Relaxed surfaces of Zr2NbC3 (Pnma)

Miller indices refer to the conventional cell with roughly a = 6.6 Å, b = 4.6 Å, c = 9.8 Å. A slab's termination, or an adsorbate's site, needn't be the most stable one. Unless it was free, the lattice is the bulk crystal's, which may come from another functional.

A (010) slab (24 C, 8 Nb and 16 Zr atoms), relaxed in r2SCAN:
48
Lattice="6.5442 0 0 0 9.8129 0 0 0 21.948" pbc="T T F"
Zr 5.724 0.841 7.541
C 4.083 2.441 7.509
C 0.811 2.465 7.509
Zr 2.452 4.066 7.541
C 0.777 5.679 7.542
C 4.142 5.679 7.478
C 0.87 9.04 7.478
C 4.049 9.04 7.542
Zr 2.457 7.367 7.556
Zr 5.729 7.352 7.556
Nb 2.467 0.81 7.715
Nb 5.739 4.096 7.715
C 2.478 0.797 9.795
C 5.692 0.789 9.784
C 2.419 4.117 9.784
C 5.75 4.109 9.795
Nb 0.83 5.742 9.842
Zr 4.086 5.729 9.831
C 2.449 7.354 9.77
C 5.721 7.365 9.77
Zr 0.814 8.99 9.831
Nb 4.102 8.977 9.842
Zr 0.813 2.443 9.851
Zr 4.085 2.463 9.851
Nb 2.442 0.836 12.106
Zr 5.731 0.823 12.117
Zr 2.458 4.084 12.117
Nb 5.714 4.071 12.106
Zr 2.459 7.35 12.097
Zr 5.731 7.369 12.097
C 0.823 2.448 12.178
C 4.095 2.459 12.178
C 0.794 5.704 12.153
C 4.125 5.696 12.164
C 0.853 9.023 12.164
C 4.066 9.015 12.153
Nb 0.805 5.717 14.233
Nb 4.077 9.003 14.233
C 2.495 0.773 14.406
Zr 4.088 2.446 14.392
Zr 0.816 2.461 14.392
C 5.767 4.134 14.406
Zr 4.092 5.747 14.407
C 5.734 7.348 14.439
C 2.462 7.372 14.439
Zr 0.82 8.972 14.407
C 5.674 0.772 14.47
C 2.402 4.134 14.47

A (010) slab with H added as an adsorbate (24 C, 1 H, 8 Nb and 16 Zr atoms), relaxed in r2SCAN with the first 24 atoms held:
49
Lattice="6.5442 0 0 0 9.8129 0 0 0 21.948" pbc="T T F"
C 4.142 5.679 6.228
C 0.87 9.04 6.228
Zr 5.724 0.841 6.291
C 4.083 2.441 6.259
C 0.811 2.465 6.259
Zr 2.452 4.066 6.291
C 0.777 5.679 6.292
Zr 2.457 7.367 6.306
Zr 5.729 7.352 6.306
C 4.049 9.04 6.292
Nb 2.467 0.81 6.465
Nb 5.739 4.096 6.465
C 2.478 0.797 8.545
C 5.692 0.789 8.534
C 2.419 4.117 8.534
C 5.75 4.109 8.545
C 2.449 7.354 8.52
C 5.721 7.365 8.52
Zr 0.813 2.443 8.601
Zr 4.085 2.463 8.601
Nb 0.83 5.742 8.592
Zr 4.086 5.729 8.581
Zr 0.814 8.99 8.581
Nb 4.102 8.977 8.592
Zr 2.461 7.355 10.843
Zr 5.734 7.376 10.833
Nb 2.44 0.83 10.851
Zr 5.73 0.814 10.85
C 0.824 2.451 10.94
C 4.093 2.458 10.934
Zr 2.459 4.082 10.875
Nb 5.716 4.069 10.853
C 0.791 5.708 10.91
C 4.119 5.695 10.928
C 0.854 9.024 10.915
C 4.064 9.014 10.902
Nb 0.761 5.768 12.974
Nb 4.074 9 12.978
Zr 0.787 2.425 13.124
Zr 4.114 2.411 13.126
Zr 4.115 5.773 13.136
Zr 0.828 8.978 13.148
C 2.496 0.767 13.161
C 5.679 0.779 13.214
C 5.763 4.14 13.158
C 5.741 7.345 13.188
C 2.457 7.378 13.189
C 2.409 4.128 13.264
H 2.621 3.986 14.361

A (010) slab with N added as an adsorbate (24 C, 1 N, 8 Nb and 16 Zr atoms), relaxed in r2SCAN with the first 24 atoms held:
49
Lattice="6.5442 0 0 0 9.8129 0 0 0 21.948" pbc="T T F"
C 4.142 5.679 6.228
C 0.87 9.04 6.228
Zr 5.724 0.841 6.291
C 4.083 2.441 6.259
C 0.811 2.465 6.259
Zr 2.452 4.066 6.291
C 0.777 5.679 6.292
Zr 2.457 7.367 6.306
Zr 5.729 7.352 6.306
C 4.049 9.04 6.292
Nb 2.467 0.81 6.465
Nb 5.739 4.096 6.465
C 2.478 0.797 8.545
C 5.692 0.789 8.534
C 2.419 4.117 8.534
C 5.75 4.109 8.545
C 2.449 7.354 8.52
C 5.721 7.365 8.52
Zr 0.813 2.443 8.601
Zr 4.085 2.463 8.601
Nb 0.83 5.742 8.592
Zr 4.086 5.729 8.581
Zr 0.814 8.99 8.581
Nb 4.102 8.977 8.592
Zr 2.455 7.349 10.84
Zr 5.741 7.361 10.831
Zr 5.732 0.828 10.882
C 0.808 2.47 10.922
C 4.097 2.472 10.942
Zr 2.448 4.093 10.866
Nb 5.718 4.092 10.854
C 0.797 5.705 10.894
C 4.126 5.693 10.91
C 0.845 9.017 10.91
C 4.083 9 10.907
Nb 2.428 0.844 10.953
C 2.465 0.795 13.037
Nb 0.805 5.736 12.97
Nb 4.174 8.905 12.97
C 5.606 0.75 13.187
Zr 0.801 2.503 13.181
Zr 4.094 2.496 13.163
C 5.747 4.125 13.163
C 2.395 4.157 13.193
Zr 4.076 5.738 13.154
C 2.449 7.363 13.187
C 5.72 7.371 13.196
Zr 0.813 8.974 13.195
N 2.103 0.951 14.282

A (010) slab with N added as an adsorbate (24 C, 1 N, 8 Nb and 16 Zr atoms), relaxed in r2SCAN with the first 24 atoms held:
49
Lattice="6.5442 0 0 0 9.8129 0 0 0 21.948" pbc="T T F"
C 4.142 5.679 6.228
C 0.87 9.04 6.228
Zr 5.724 0.841 6.291
C 4.083 2.441 6.259
C 0.811 2.465 6.259
Zr 2.452 4.066 6.291
C 0.777 5.679 6.292
Zr 2.457 7.367 6.306
Zr 5.729 7.352 6.306
C 4.049 9.04 6.292
Nb 2.467 0.81 6.465
Nb 5.739 4.096 6.465
C 2.478 0.797 8.545
C 5.692 0.789 8.534
C 2.419 4.117 8.534
C 5.75 4.109 8.545
C 2.449 7.354 8.52
C 5.721 7.365 8.52
Zr 0.813 2.443 8.601
Zr 4.085 2.463 8.601
Nb 0.83 5.742 8.592
Zr 4.086 5.729 8.581
Zr 0.814 8.99 8.581
Nb 4.102 8.977 8.592
Zr 2.459 7.345 10.828
Zr 5.732 7.369 10.838
Nb 2.448 0.849 10.854
Zr 5.729 0.836 10.898
C 0.829 2.447 10.918
C 4.081 2.458 10.933
Zr 2.46 4.075 10.872
Nb 5.717 4.061 10.891
C 0.794 5.701 10.896
C 4.124 5.694 10.905
C 0.851 9.021 10.921
C 4.063 9.015 10.893
Nb 4.016 8.932 12.949
Nb 0.809 5.731 12.974
C 2.498 0.773 13.131
C 5.771 4.2 13.095
Zr 0.856 8.954 13.149
C 5.657 0.743 13.242
Zr 0.826 2.476 13.191
Zr 4.069 2.473 13.201
C 2.409 4.135 13.238
Zr 4.1 5.745 13.151
C 2.45 7.379 13.186
C 5.721 7.35 13.185
N 5.767 1.485 14.337

A (010) slab with N added as an adsorbate (24 C, 1 N, 8 Nb and 16 Zr atoms), relaxed in r2SCAN with the first 24 atoms held:
49
Lattice="6.5442 0 0 0 9.8129 0 0 0 21.948" pbc="T T F"
C 4.142 5.679 6.228
C 0.87 9.04 6.228
Zr 5.724 0.841 6.291
C 4.083 2.441 6.259
C 0.811 2.465 6.259
Zr 2.452 4.066 6.291
C 0.777 5.679 6.292
Zr 2.457 7.367 6.306
Zr 5.729 7.352 6.306
C 4.049 9.04 6.292
Nb 2.467 0.81 6.465
Nb 5.739 4.096 6.465
C 2.478 0.797 8.545
C 5.692 0.789 8.534
C 2.419 4.117 8.534
C 5.75 4.109 8.545
C 2.449 7.354 8.52
C 5.721 7.365 8.52
Zr 0.813 2.443 8.601
Zr 4.085 2.463 8.601
Nb 0.83 5.742 8.592
Zr 4.086 5.729 8.581
Zr 0.814 8.99 8.581
Nb 4.102 8.977 8.592
Nb 5.712 4.085 10.832
Nb 2.457 0.824 10.858
Zr 5.73 0.828 10.854
C 0.822 2.45 10.922
C 4.096 2.457 10.922
Zr 2.463 4.075 10.858
C 0.795 5.706 10.88
C 4.123 5.692 10.912
Zr 2.468 7.353 10.857
Zr 5.718 7.383 10.861
C 0.859 9.029 10.92
C 4.06 9.028 10.882
Nb 0.743 5.666 12.946
Nb 4.092 9.077 13.035
C 2.508 0.785 13.145
Zr 0.827 2.469 13.132
Zr 4.094 2.463 13.135
C 5.666 0.747 13.221
C 2.41 4.106 13.203
C 5.755 4.111 13.186
Zr 4.114 5.709 13.18
C 5.833 7.303 13.151
Zr 0.789 9.007 13.156
C 2.396 7.303 13.274
N 3.209 7.564 14.271

A (010) slab (24 C, 8 Nb and 16 Zr atoms), relaxed in HSE06+D4 with the first 24 atoms held:
48
Lattice="6.5442 0 0 0 9.8129 0 0 0 21.948" pbc="T T F"
C 4.142 5.679 6.228
C 0.87 9.04 6.228
Zr 5.724 0.841 6.291
C 4.083 2.441 6.259
C 0.811 2.465 6.259
Zr 2.452 4.066 6.291
C 0.777 5.679 6.292
Zr 2.457 7.367 6.306
Zr 5.729 7.352 6.306
C 4.049 9.04 6.292
Nb 2.467 0.81 6.465
Nb 5.739 4.096 6.465
C 2.478 0.797 8.545
C 5.692 0.789 8.534
C 2.419 4.117 8.534
C 5.75 4.109 8.545
C 2.449 7.354 8.52
C 5.721 7.365 8.52
Zr 0.813 2.443 8.601
Zr 4.085 2.463 8.601
Nb 0.83 5.742 8.592
Zr 4.086 5.729 8.581
Zr 0.814 8.99 8.581
Nb 4.102 8.977 8.592
Nb 2.441 0.838 10.81
Zr 5.73 0.821 10.827
Zr 2.457 4.085 10.827
Nb 5.713 4.068 10.81
Zr 2.458 7.346 10.809
Zr 5.73 7.373 10.809
C 0.822 2.449 10.887
C 4.094 2.457 10.887
C 0.792 5.705 10.859
C 4.125 5.696 10.871
C 0.852 9.024 10.871
C 4.064 9.015 10.859
Nb 0.794 5.713 12.913
Nb 4.066 9.007 12.913
C 2.497 0.769 13.09
Zr 4.087 2.446 13.08
Zr 0.815 2.461 13.08
C 5.769 4.137 13.09
Zr 4.091 5.744 13.1
C 5.738 7.34 13.12
C 2.466 7.38 13.12
Zr 0.819 8.975 13.1
C 5.673 0.77 13.154
C 2.401 4.136 13.154

A (010) slab with H added as an adsorbate (24 C, 1 H, 8 Nb and 16 Zr atoms), relaxed in HSE06+D4 with the first 24 atoms held:
49
Lattice="6.5442 0 0 0 9.8129 0 0 0 21.948" pbc="T T F"
C 4.142 5.679 6.228
C 0.87 9.04 6.228
Zr 5.724 0.841 6.291
C 4.083 2.441 6.259
C 0.811 2.465 6.259
Zr 2.452 4.066 6.291
C 0.777 5.679 6.292
Zr 2.457 7.367 6.306
Zr 5.729 7.352 6.306
C 4.049 9.04 6.292
Nb 2.467 0.81 6.465
Nb 5.739 4.096 6.465
C 2.478 0.797 8.545
C 5.692 0.789 8.534
C 2.419 4.117 8.534
C 5.75 4.109 8.545
C 2.449 7.354 8.52
C 5.721 7.365 8.52
Zr 0.813 2.443 8.601
Zr 4.085 2.463 8.601
Nb 0.83 5.742 8.592
Zr 4.086 5.729 8.581
Zr 0.814 8.99 8.581
Nb 4.102 8.977 8.592
Nb 2.437 0.836 10.806
Zr 5.731 0.81 10.811
Zr 2.459 4.084 10.837
Nb 5.711 4.063 10.807
Zr 2.461 7.353 10.804
Zr 5.734 7.38 10.795
C 0.827 2.45 10.894
C 4.095 2.459 10.89
C 0.791 5.709 10.864
C 4.122 5.694 10.88
C 0.855 9.024 10.868
C 4.063 9.013 10.855
Nb 0.756 5.769 12.903
Nb 4.068 9.002 12.909
C 2.501 0.763 13.095
Zr 0.788 2.419 13.058
Zr 4.117 2.412 13.061
C 5.766 4.144 13.095
Zr 4.117 5.771 13.075
C 5.746 7.339 13.12
C 2.462 7.382 13.124
Zr 0.828 8.979 13.087
C 5.683 0.779 13.153
C 2.414 4.126 13.195
H 2.558 3.994 14.304

A (010) slab with N added as an adsorbate (24 C, 1 N, 8 Nb and 16 Zr atoms), relaxed in HSE06+D4 with the first 24 atoms held:
49
Lattice="6.5442 0 0 0 9.8129 0 0 0 21.948" pbc="T T F"
C 4.142 5.679 6.228
C 0.87 9.04 6.228
Zr 5.724 0.841 6.291
C 4.083 2.441 6.259
C 0.811 2.465 6.259
Zr 2.452 4.066 6.291
C 0.777 5.679 6.292
Zr 2.457 7.367 6.306
Zr 5.729 7.352 6.306
C 4.049 9.04 6.292
Nb 2.467 0.81 6.465
Nb 5.739 4.096 6.465
C 2.478 0.797 8.545
C 5.692 0.789 8.534
C 2.419 4.117 8.534
C 5.75 4.109 8.545
C 2.449 7.354 8.52
C 5.721 7.365 8.52
Zr 0.813 2.443 8.601
Zr 4.085 2.463 8.601
Nb 0.83 5.742 8.592
Zr 4.086 5.729 8.581
Zr 0.814 8.99 8.581
Nb 4.102 8.977 8.592
Zr 5.728 0.827 10.842
Zr 2.444 4.096 10.823
Nb 5.724 4.085 10.824
C 0.795 5.707 10.843
Zr 2.445 7.352 10.802
Zr 5.741 7.358 10.792
Nb 2.429 0.844 10.892
C 0.798 2.481 10.876
C 4.094 2.472 10.901
C 4.127 5.692 10.858
C 0.84 9.012 10.865
C 4.077 8.998 10.861
Nb 0.811 5.746 12.9
Nb 4.173 8.892 12.903
C 2.439 0.808 12.964
C 5.58 0.743 13.125
Zr 0.792 2.526 13.111
Zr 4.096 2.511 13.087
C 5.738 4.128 13.086
C 2.385 4.157 13.135
Zr 4.07 5.741 13.091
C 2.445 7.359 13.122
C 5.71 7.379 13.13
Zr 0.799 8.97 13.123
N 2.074 0.922 14.193
